Relaxed point defects in WMn2Pt5 (Cmmm)

Each is one defect in a periodic cell, named by the atoms that it adds and removes. Nearby atoms may have rearranged, and its site needn't be the most stable one. Unless it was free, the lattice is the bulk crystal's, which may come from another functional.

One Mn vacancy (Mn15Pt40W8, net moment 52.3 μB), relaxed in r2SCAN:
63
Lattice="-7.8421 0 7.7749 0 7.8437 -7.7749 -15.6841 15.6873 -15.5499" pbc="T T T"
Pt -15.679 17.762 -17.483
Pt -19.601 21.703 -17.487
Pt -15.652 15.687 -15.508
W -11.837 15.687 -15.494
Pt -13.719 17.628 -15.526
Pt -17.64 17.652 -15.543
Pt -21.561 21.59 -15.526
Pt -11.794 13.857 -13.606
Mn -17.604 15.687 -13.606
Pt -15.678 17.771 -13.606
Mn -21.536 19.611 -13.606
Mn -17.682 19.625 -13.606
Pt -11.763 11.768 -11.659
W -7.853 11.775 -11.666
Pt -3.921 11.763 -11.659
Pt -13.719 13.746 -11.686
Pt -9.806 13.745 -11.656
Pt -15.652 15.687 -11.705
W -11.837 15.687 -11.718
Pt -21.563 17.647 -11.657
Pt -17.64 17.652 -11.669
Mn -17.57 15.687 -9.754
Pt -7.837 9.919 -9.729
Mn -13.679 11.765 -9.719
Mn -9.843 11.765 -9.719
Pt -15.679 13.612 -9.729
Pt -11.759 13.859 -9.725
Mn -13.771 15.687 -9.732
Pt -19.601 17.515 -9.712
W -3.919 7.844 -7.769
Pt -9.806 9.786 -7.781
Pt -5.879 9.804 -7.781
W -15.695 11.775 -7.772
Pt -11.763 11.763 -7.778
W -7.853 11.756 -7.772
Pt -17.648 13.745 -7.781
Pt -13.721 13.727 -7.781
Pt -3.921 5.99 -5.831
Mn -9.78 7.844 -5.831
Mn -5.909 7.844 -5.831
Pt -11.794 9.674 -5.831
Pt -7.841 9.903 -5.831
Mn -9.84 11.749 -5.831
Mn -13.694 11.764 -5.831
Pt -15.683 13.628 -5.831
Pt -5.879 5.884 -3.882
Pt -1.956 5.879 -3.894
Pt -7.836 7.844 -3.885
W -3.919 7.844 -3.894
Pt -13.719 9.785 -3.911
Pt -9.806 9.786 -3.881
Pt -11.759 9.672 -1.95
Mn -5.837 3.922 -1.944
Mn -2.001 3.922 -1.944
Pt -7.837 5.769 -1.933
Mn -9.728 7.844 -1.909
Mn -5.929 7.844 -1.93
Pt -3.921 3.925 -0.003
Pt -9.798 5.879 0.006
Pt -15.678 7.844 -0.002
Pt -3.921 1.854 1.944
Pt -7.836 5.76 1.944
W -7.853 3.912 3.884
